Relaxed structures from a DFT study of the etch step CHF3(g) → CHF2 (on 1 O) + F (on 2 Zn) (CHF3 breaking its C-F bond) on bare wurtzite ZnO(10-10)

They can include metastable forms, forms that only their symmetry keeps from distorting, and reference structures, such as a clean host or a free molecule. Many lattices were held, and may come from another functional. Learned potentials proposed many of the starting structures, and made any amorphous part.

A slab (1 C, 3 F, 1 H, 64 O and 64 Zn atoms), relaxed in r2SCAN+rVV10 with the first 64 atoms held:
133
Lattice="12.9027 0 0 0 10.3924 0 0 0 25" pbc="T T F"
O 1.611 1.972 6
O 4.837 1.972 6
O 8.062 1.972 6
O 11.288 1.972 6
O 1.611 7.168 6
O 4.837 7.168 6
O 8.062 7.168 6
O 11.288 7.168 6
Zn 1.607 0.163 6.344
Zn 4.833 0.163 6.344
Zn 8.059 0.163 6.344
Zn 11.284 0.163 6.344
Zn 1.607 5.359 6.344
Zn 4.833 5.359 6.344
Zn 8.059 5.359 6.344
Zn 11.284 5.359 6.344
Zn 3.224 2.578 6.815
Zn 6.45 2.578 6.815
Zn 9.675 2.578 6.815
Zn 12.901 2.578 6.815
Zn 3.224 7.774 6.815
Zn 6.45 7.774 6.815
Zn 9.675 7.774 6.815
Zn 12.901 7.774 6.815
O 3.22 4.541 6.964
O 6.446 4.541 6.964
O 9.671 4.541 6.964
O 12.897 4.541 6.964
O 3.22 9.737 6.964
O 6.446 9.737 6.964
O 9.671 9.737 6.964
O 12.897 9.737 6.964
O 0.003 1.941 8.765
O 3.228 1.941 8.765
O 6.454 1.941 8.765
O 9.68 1.941 8.765
O 0.003 7.137 8.765
O 3.228 7.137 8.765
O 6.454 7.137 8.765
O 9.68 7.137 8.765
Zn -0.001 5.179 8.878
Zn 3.225 5.179 8.878
Zn 6.45 5.179 8.878
Zn 9.676 5.179 8.878
Zn -0.001 10.376 8.878
Zn 3.225 10.376 8.878
Zn 6.45 10.376 8.878
Zn 9.676 10.376 8.878
Zn 1.616 2.556 9.675
Zn 4.841 2.556 9.675
Zn 8.067 2.556 9.675
Zn 11.293 2.556 9.675
Zn 1.616 7.752 9.675
Zn 4.841 7.752 9.675
Zn 8.067 7.752 9.675
Zn 11.293 7.752 9.675
O 1.612 4.53 9.758
O 4.838 4.53 9.758
O 8.064 4.53 9.758
O 11.289 4.53 9.758
O 1.612 9.726 9.758
O 4.838 9.726 9.758
O 8.064 9.726 9.758
O 11.289 9.726 9.758
O 1.625 1.936 11.564
O 4.844 1.933 11.567
O 8.084 1.933 11.567
O 11.302 1.937 11.564
Zn 1.631 5.145 11.646
Zn 4.851 5.149 11.646
Zn 8.078 5.148 11.646
Zn 11.296 5.145 11.646
O 1.632 7.124 11.557
O 4.85 7.128 11.562
O 8.076 7.127 11.561
O 11.294 7.124 11.558
Zn 1.636 10.357 11.637
Zn 11.289 10.358 11.637
Zn 4.849 10.349 11.65
Zn 8.082 10.35 11.65
Zn 6.464 2.575 12.446
Zn 0.012 7.755 12.43
Zn 3.239 7.778 12.446
Zn 6.465 7.777 12.442
Zn 9.687 7.778 12.446
Zn 0.013 2.587 12.461
Zn 3.232 2.575 12.471
Zn 9.696 2.576 12.473
O 0.01 9.72 12.523
O 0.012 4.546 12.554
O 3.24 4.537 12.565
O 6.464 4.536 12.561
O 9.686 4.537 12.566
O 3.233 9.738 12.578
O 6.465 9.737 12.567
O 9.693 9.738 12.581
O 0.015 7.139 14.348
O 0.01 1.939 14.355
O 3.225 1.94 14.387
O 6.463 1.939 14.366
O 9.701 1.94 14.386
O 3.234 7.138 14.362
O 6.465 7.135 14.357
O 9.689 7.139 14.361
Zn 0.014 10.368 14.416
Zn 0.014 5.166 14.504
Zn 3.231 5.167 14.515
Zn 6.463 5.168 14.511
Zn 9.691 5.167 14.518
Zn 3.223 10.368 14.538
Zn 6.464 10.367 14.523
Zn 9.705 10.37 14.541
Zn 4.848 2.758 14.988
Zn 8.079 2.755 14.991
Zn 1.624 7.958 14.978
Zn 4.852 7.951 14.978
Zn 8.075 7.955 14.981
Zn 11.304 7.95 14.972
Zn 1.612 2.743 15.064
Zn 11.312 2.751 15.06
O 1.621 4.573 15.339
O 4.849 4.571 15.335
O 8.075 4.567 15.337
O 11.305 4.582 15.335
O 4.845 9.761 15.34
O 8.082 9.764 15.345
O 1.588 9.77 15.353
O 11.339 9.763 15.351
H 12.774 0.195 16.991
F 1.007 1.85 17.287
F 11.729 1.908 17.254
C 12.799 1.12 17.571
F 12.77 0.919 18.878

A slab (1 C, 3 F, 1 H, 64 O and 64 Zn atoms), relaxed in r2SCAN+rVV10 with the first 64 atoms held:
133
Lattice="12.9027 0 0 0 10.3924 0 0 0 25" pbc="T T F"
O 1.611 1.972 6
O 4.837 1.972 6
O 8.062 1.972 6
O 11.288 1.972 6
O 1.611 7.168 6
O 4.837 7.168 6
O 8.062 7.168 6
O 11.288 7.168 6
Zn 1.607 0.163 6.344
Zn 4.833 0.163 6.344
Zn 8.059 0.163 6.344
Zn 11.284 0.163 6.344
Zn 1.607 5.359 6.344
Zn 4.833 5.359 6.344
Zn 8.059 5.359 6.344
Zn 11.284 5.359 6.344
Zn 3.224 2.578 6.815
Zn 6.45 2.578 6.815
Zn 9.675 2.578 6.815
Zn 12.901 2.578 6.815
Zn 3.224 7.774 6.815
Zn 6.45 7.774 6.815
Zn 9.675 7.774 6.815
Zn 12.901 7.774 6.815
O 3.22 4.541 6.964
O 6.446 4.541 6.964
O 9.671 4.541 6.964
O 12.897 4.541 6.964
O 3.22 9.737 6.964
O 6.446 9.737 6.964
O 9.671 9.737 6.964
O 12.897 9.737 6.964
O 0.003 1.941 8.765
O 3.228 1.941 8.765
O 6.454 1.941 8.765
O 9.68 1.941 8.765
O 0.003 7.137 8.765
O 3.228 7.137 8.765
O 6.454 7.137 8.765
O 9.68 7.137 8.765
Zn -0.001 5.179 8.878
Zn 3.225 5.179 8.878
Zn 6.45 5.179 8.878
Zn 9.676 5.179 8.878
Zn -0.001 10.376 8.878
Zn 3.225 10.376 8.878
Zn 6.45 10.376 8.878
Zn 9.676 10.376 8.878
Zn 1.616 2.556 9.675
Zn 4.841 2.556 9.675
Zn 8.067 2.556 9.675
Zn 11.293 2.556 9.675
Zn 1.616 7.752 9.675
Zn 4.841 7.752 9.675
Zn 8.067 7.752 9.675
Zn 11.293 7.752 9.675
O 1.612 4.53 9.758
O 4.838 4.53 9.758
O 8.064 4.53 9.758
O 11.289 4.53 9.758
O 1.612 9.726 9.758
O 4.838 9.726 9.758
O 8.064 9.726 9.758
O 11.289 9.726 9.758
O 1.599 1.938 11.542
O 4.849 1.919 11.547
O 8.043 1.944 11.595
O 11.324 1.955 11.601
Zn 4.871 5.143 11.641
Zn 8.062 5.139 11.646
Zn 11.272 5.146 11.639
Zn 1.601 5.156 11.634
O 1.605 7.142 11.57
O 4.871 7.127 11.553
O 8.064 7.124 11.558
O 11.275 7.133 11.559
Zn 4.834 10.349 11.646
Zn 1.636 10.378 11.626
Zn 11.279 10.378 11.629
Zn 8.051 10.363 11.654
Zn 3.23 2.609 12.426
Zn 3.255 7.741 12.417
Zn 9.661 7.782 12.444
Zn 12.881 7.777 12.422
Zn 0.058 2.594 12.537
Zn 9.676 2.575 12.469
O 6.466 4.513 12.55
O 3.229 4.568 12.501
O 12.891 4.553 12.539
Zn 6.467 7.779 12.465
Zn 6.405 2.549 12.553
O 9.676 4.537 12.564
O 0.018 9.745 12.562
O 3.205 9.697 12.578
O 6.442 9.742 12.591
O 9.686 9.746 12.575
O 3.179 1.913 14.214
O 3.288 7.109 14.332
O 12.844 7.132 14.345
Zn 3.358 0.043 14.43
Zn 12.809 0.087 14.377
O 9.692 1.946 14.398
O 6.479 7.097 14.359
O 9.667 7.132 14.359
O 0.118 2.001 14.476
O 6.352 1.952 14.485
Zn 3.266 5.081 14.462
Zn 6.464 5.105 14.504
Zn 12.891 5.103 14.483
Zn 9.672 5.152 14.514
Zn 9.68 10.376 14.533
Zn 6.436 10.384 14.556
Zn 1.627 7.655 14.9
Zn 8.025 2.713 15.019
Zn 11.331 2.747 15.02
Zn 4.887 7.894 15.022
Zn 8.055 7.948 14.998
Zn 11.248 7.968 14.978
O 4.859 4.545 15.287
O 8.081 4.535 15.338
O 1.619 4.629 15.287
O 11.285 4.568 15.342
O 8.069 9.76 15.344
Zn 1.814 2.734 15.413
Zn 4.683 2.659 15.368
O 1.557 9.61 15.416
O 4.82 9.705 15.363
O 11.335 9.777 15.353
F 3.288 2.391 16.735
C 1.34 9.805 16.749
F 1.124 0.745 16.985
H 0.464 9.267 17.131
F 2.434 9.442 17.456

A slab (1 C, 3 F, 1 H, 64 O and 64 Zn atoms), relaxed in r2SCAN+rVV10 with the first 64 atoms held:
133
Lattice="12.9027 0 0 0 10.3924 0 0 0 25" pbc="T T F"
O 1.611 1.972 6
O 4.837 1.972 6
O 8.062 1.972 6
O 11.288 1.972 6
O 1.611 7.168 6
O 4.837 7.168 6
O 8.062 7.168 6
O 11.288 7.168 6
Zn 1.607 0.163 6.344
Zn 4.833 0.163 6.344
Zn 8.059 0.163 6.344
Zn 11.284 0.163 6.344
Zn 1.607 5.359 6.344
Zn 4.833 5.359 6.344
Zn 8.059 5.359 6.344
Zn 11.284 5.359 6.344
Zn 3.224 2.578 6.815
Zn 6.45 2.578 6.815
Zn 9.675 2.578 6.815
Zn 12.901 2.578 6.815
Zn 3.224 7.774 6.815
Zn 6.45 7.774 6.815
Zn 9.675 7.774 6.815
Zn 12.901 7.774 6.815
O 3.22 4.541 6.964
O 6.446 4.541 6.964
O 9.671 4.541 6.964
O 12.897 4.541 6.964
O 3.22 9.737 6.964
O 6.446 9.737 6.964
O 9.671 9.737 6.964
O 12.897 9.737 6.964
O 0.003 1.941 8.765
O 3.228 1.941 8.765
O 6.454 1.941 8.765
O 9.68 1.941 8.765
O 0.003 7.137 8.765
O 3.228 7.137 8.765
O 6.454 7.137 8.765
O 9.68 7.137 8.765
Zn -0.001 5.179 8.878
Zn 3.225 5.179 8.878
Zn 6.45 5.179 8.878
Zn 9.676 5.179 8.878
Zn -0.001 10.376 8.878
Zn 3.225 10.376 8.878
Zn 6.45 10.376 8.878
Zn 9.676 10.376 8.878
Zn 1.616 2.556 9.675
Zn 4.841 2.556 9.675
Zn 8.067 2.556 9.675
Zn 11.293 2.556 9.675
Zn 1.616 7.752 9.675
Zn 4.841 7.752 9.675
Zn 8.067 7.752 9.675
Zn 11.293 7.752 9.675
O 1.612 4.53 9.758
O 4.838 4.53 9.758
O 8.064 4.53 9.758
O 11.289 4.53 9.758
O 1.612 9.726 9.758
O 4.838 9.726 9.758
O 8.064 9.726 9.758
O 11.289 9.726 9.758
O 1.63 1.936 11.564
O 4.855 1.936 11.564
O 8.076 1.932 11.567
O 11.317 1.933 11.568
Zn 1.624 5.146 11.646
Zn 4.863 5.145 11.645
Zn 8.084 5.148 11.646
Zn 11.309 5.147 11.647
O 1.624 7.124 11.558
O 4.864 7.124 11.558
O 8.083 7.127 11.561
O 11.308 7.126 11.561
Zn 11.311 10.349 11.65
Zn 1.615 10.357 11.635
Zn 4.867 10.356 11.636
Zn 8.079 10.348 11.65
Zn 9.696 2.573 12.447
Zn 0.017 7.774 12.447
Zn 3.245 7.754 12.432
Zn 6.473 7.776 12.447
Zn 9.697 7.775 12.444
Zn 0.027 2.576 12.475
Zn 3.244 2.587 12.46
Zn 6.463 2.575 12.47
O 3.24 9.719 12.521
O 0.014 4.537 12.568
O 3.243 4.546 12.553
O 6.472 4.536 12.564
O 9.694 4.535 12.562
O 0.02 9.736 12.579
O 6.463 9.737 12.576
O 9.695 9.736 12.566
O 3.249 7.137 14.349
O 0.035 1.939 14.389
O 3.244 1.937 14.356
O 6.459 1.939 14.383
O 9.7 1.938 14.365
O 0.023 7.137 14.363
O 6.471 7.135 14.362
O 9.697 7.134 14.359
Zn 3.248 10.364 14.413
Zn 0.025 5.165 14.522
Zn 3.248 5.163 14.503
Zn 6.466 5.164 14.515
Zn 9.694 5.166 14.513
Zn 0.037 10.368 14.536
Zn 6.453 10.369 14.536
Zn 9.698 10.366 14.522
Zn 8.082 2.752 14.987
Zn 11.316 2.757 14.989
Zn 1.637 7.951 14.973
Zn 4.86 7.954 14.978
Zn 8.086 7.955 14.98
Zn 11.309 7.952 14.98
Zn 1.646 2.748 15.067
Zn 4.846 2.741 15.063
O 1.638 4.579 15.337
O 4.855 4.571 15.338
O 8.082 4.564 15.337
O 11.308 4.569 15.338
O 4.821 9.765 15.35
O 8.077 9.765 15.339
O 11.317 9.761 15.342
O 1.671 9.764 15.353
H 3.117 0.199 16.981
F 4.316 1.81 17.271
F 2.138 1.944 17.278
C 3.185 1.117 17.568
F 3.173 0.902 18.874

A slab (1 C, 3 F, 1 H, 64 O and 64 Zn atoms), relaxed in r2SCAN+rVV10 with the first 64 atoms held:
133
Lattice="12.9027 0 0 0 10.3924 0 0 0 25" pbc="T T F"
O 1.611 1.972 6
O 4.837 1.972 6
O 8.062 1.972 6
O 11.288 1.972 6
O 1.611 7.168 6
O 4.837 7.168 6
O 8.062 7.168 6
O 11.288 7.168 6
Zn 1.607 0.163 6.344
Zn 4.833 0.163 6.344
Zn 8.059 0.163 6.344
Zn 11.284 0.163 6.344
Zn 1.607 5.359 6.344
Zn 4.833 5.359 6.344
Zn 8.059 5.359 6.344
Zn 11.284 5.359 6.344
Zn 3.224 2.578 6.815
Zn 6.45 2.578 6.815
Zn 9.675 2.578 6.815
Zn 12.901 2.578 6.815
Zn 3.224 7.774 6.815
Zn 6.45 7.774 6.815
Zn 9.675 7.774 6.815
Zn 12.901 7.774 6.815
O 3.22 4.541 6.964
O 6.446 4.541 6.964
O 9.671 4.541 6.964
O 12.897 4.541 6.964
O 3.22 9.737 6.964
O 6.446 9.737 6.964
O 9.671 9.737 6.964
O 12.897 9.737 6.964
O 0.003 1.941 8.765
O 3.228 1.941 8.765
O 6.454 1.941 8.765
O 9.68 1.941 8.765
O 0.003 7.137 8.765
O 3.228 7.137 8.765
O 6.454 7.137 8.765
O 9.68 7.137 8.765
Zn -0.001 5.179 8.878
Zn 3.225 5.179 8.878
Zn 6.45 5.179 8.878
Zn 9.676 5.179 8.878
Zn -0.001 10.376 8.878
Zn 3.225 10.376 8.878
Zn 6.45 10.376 8.878
Zn 9.676 10.376 8.878
Zn 1.616 2.556 9.675
Zn 4.841 2.556 9.675
Zn 8.067 2.556 9.675
Zn 11.293 2.556 9.675
Zn 1.616 7.752 9.675
Zn 4.841 7.752 9.675
Zn 8.067 7.752 9.675
Zn 11.293 7.752 9.675
O 1.612 4.53 9.758
O 4.838 4.53 9.758
O 8.064 4.53 9.758
O 11.289 4.53 9.758
O 1.612 9.726 9.758
O 4.838 9.726 9.758
O 8.064 9.726 9.758
O 11.289 9.726 9.758
O 1.628 1.932 11.559
O 4.849 1.933 11.563
O 8.078 1.932 11.562
O 11.301 1.932 11.559
Zn 4.852 5.148 11.649
Zn 8.081 5.148 11.649
Zn 1.633 5.153 11.642
Zn 11.297 5.153 11.642
O 1.629 7.129 11.561
O 4.853 7.125 11.561
O 8.079 7.125 11.561
O 11.303 7.129 11.561
Zn 1.63 10.349 11.646
Zn 4.852 10.349 11.646
Zn 8.08 10.348 11.646
Zn 11.304 10.349 11.646
Zn 0.014 2.578 12.447
Zn 6.464 2.577 12.446
Zn 9.693 2.579 12.449
Zn 0.017 7.781 12.44
Zn 3.243 7.775 12.448
Zn 6.466 7.775 12.445
Zn 9.691 7.773 12.448
Zn 3.235 2.578 12.453
O 0.013 4.541 12.547
O 3.237 4.539 12.573
O 6.465 4.537 12.567
O 9.693 4.54 12.575
O 0.014 9.739 12.563
O 3.24 9.735 12.567
O 6.465 9.735 12.564
O 9.69 9.734 12.565
O 0.013 1.958 14.349
O 3.242 1.943 14.368
O 6.464 1.94 14.363
O 9.681 1.941 14.361
O 0.017 7.136 14.353
O 3.238 7.133 14.363
O 6.468 7.137 14.36
O 9.698 7.133 14.364
Zn 0.013 5.168 14.476
Zn 3.221 5.167 14.529
Zn 6.465 5.173 14.519
Zn 9.708 5.167 14.532
Zn 0.015 10.389 14.515
Zn 3.24 10.37 14.521
Zn 6.464 10.366 14.518
Zn 9.687 10.368 14.518
Zn 1.633 2.744 15.021
Zn 11.29 2.738 15.015
Zn 4.856 2.765 14.986
Zn 8.074 2.765 14.985
Zn 1.627 7.964 14.973
Zn 4.853 7.953 14.982
Zn 8.084 7.953 14.981
Zn 11.311 7.966 14.973
O 4.847 4.575 15.341
O 8.082 4.574 15.343
O 1.623 9.771 15.338
O 4.852 9.762 15.341
O 8.076 9.762 15.341
O 11.306 9.773 15.335
O 1.604 4.572 15.361
O 11.325 4.567 15.361
H 12.833 3.94 17.243
F 11.773 2.222 17.323
F 1.047 2.257 17.351
C 12.846 2.958 17.724
F 12.827 3.021 19.044

A slab (1 C, 3 F, 1 H, 64 O and 64 Zn atoms), relaxed in r2SCAN+rVV10 with the first 64 atoms held:
133
Lattice="12.9027 0 0 0 10.3924 0 0 0 25" pbc="T T F"
O 1.611 1.972 6
O 4.837 1.972 6
O 8.062 1.972 6
O 11.288 1.972 6
O 1.611 7.168 6
O 4.837 7.168 6
O 8.062 7.168 6
O 11.288 7.168 6
Zn 1.607 0.163 6.344
Zn 4.833 0.163 6.344
Zn 8.059 0.163 6.344
Zn 11.284 0.163 6.344
Zn 1.607 5.359 6.344
Zn 4.833 5.359 6.344
Zn 8.059 5.359 6.344
Zn 11.284 5.359 6.344
Zn 3.224 2.578 6.815
Zn 6.45 2.578 6.815
Zn 9.675 2.578 6.815
Zn 12.901 2.578 6.815
Zn 3.224 7.774 6.815
Zn 6.45 7.774 6.815
Zn 9.675 7.774 6.815
Zn 12.901 7.774 6.815
O 3.22 4.541 6.964
O 6.446 4.541 6.964
O 9.671 4.541 6.964
O 12.897 4.541 6.964
O 3.22 9.737 6.964
O 6.446 9.737 6.964
O 9.671 9.737 6.964
O 12.897 9.737 6.964
O 0.003 1.941 8.765
O 3.228 1.941 8.765
O 6.454 1.941 8.765
O 9.68 1.941 8.765
O 0.003 7.137 8.765
O 3.228 7.137 8.765
O 6.454 7.137 8.765
O 9.68 7.137 8.765
Zn -0.001 5.179 8.878
Zn 3.225 5.179 8.878
Zn 6.45 5.179 8.878
Zn 9.676 5.179 8.878
Zn -0.001 10.376 8.878
Zn 3.225 10.376 8.878
Zn 6.45 10.376 8.878
Zn 9.676 10.376 8.878
Zn 1.616 2.556 9.675
Zn 4.841 2.556 9.675
Zn 8.067 2.556 9.675
Zn 11.293 2.556 9.675
Zn 1.616 7.752 9.675
Zn 4.841 7.752 9.675
Zn 8.067 7.752 9.675
Zn 11.293 7.752 9.675
O 1.612 4.53 9.758
O 4.838 4.53 9.758
O 8.064 4.53 9.758
O 11.289 4.53 9.758
O 1.612 9.726 9.758
O 4.838 9.726 9.758
O 8.064 9.726 9.758
O 11.289 9.726 9.758
O 1.607 1.932 11.559
O 4.837 1.931 11.559
O 8.061 1.932 11.562
O 11.289 1.933 11.563
Zn 8.054 5.147 11.65
Zn 11.283 5.147 11.649
Zn 1.599 5.153 11.642
Zn 4.838 5.154 11.642
O 1.605 7.129 11.561
O 4.833 7.129 11.562
O 8.058 7.124 11.562
O 11.284 7.125 11.562
Zn 1.603 10.348 11.646
Zn 4.831 10.348 11.647
Zn 8.055 10.347 11.646
Zn 11.282 10.348 11.646
Zn 3.222 2.577 12.445
Zn 6.446 2.578 12.448
Zn 9.674 2.575 12.447
Zn 3.218 7.781 12.44
Zn 6.446 7.773 12.448
Zn 9.67 7.774 12.446
Zn 12.894 7.774 12.448
Zn 0 2.579 12.452
O 3.219 4.541 12.545
O 6.442 4.539 12.574
O 9.67 4.536 12.567
O 12.898 4.54 12.572
O 3.218 9.739 12.564
O 6.445 9.733 12.565
O 9.67 9.735 12.564
O 12.894 9.734 12.566
O 3.228 1.957 14.347
O 6.463 1.939 14.36
O 9.679 1.938 14.364
O 12.898 1.943 14.366
O 0.002 7.133 14.363
O 3.22 7.136 14.354
O 6.442 7.133 14.364
O 9.673 7.136 14.361
Zn 0.018 5.167 14.529
Zn 3.223 5.168 14.472
Zn 6.432 5.168 14.532
Zn 9.675 5.171 14.519
Zn 3.224 10.389 14.517
Zn 6.453 10.367 14.518
Zn 9.676 10.364 14.519
Zn 12.898 10.37 14.52
Zn 1.607 2.741 15.017
Zn 4.855 2.738 15.009
Zn 8.071 2.765 14.984
Zn 11.287 2.765 14.986
Zn 1.611 7.968 14.974
Zn 4.828 7.965 14.972
Zn 8.056 7.951 14.983
Zn 11.288 7.95 14.983
O 8.057 4.574 15.343
O 11.294 4.575 15.341
O 1.613 9.774 15.338
O 4.834 9.771 15.335
O 8.063 9.76 15.342
O 11.288 9.76 15.342
O 1.634 4.569 15.359
O 4.813 4.567 15.356
H 3.314 3.928 17.212
F 2.203 2.243 17.342
F 4.379 2.214 17.31
C 3.304 2.953 17.705
F 3.326 3.03 19.024
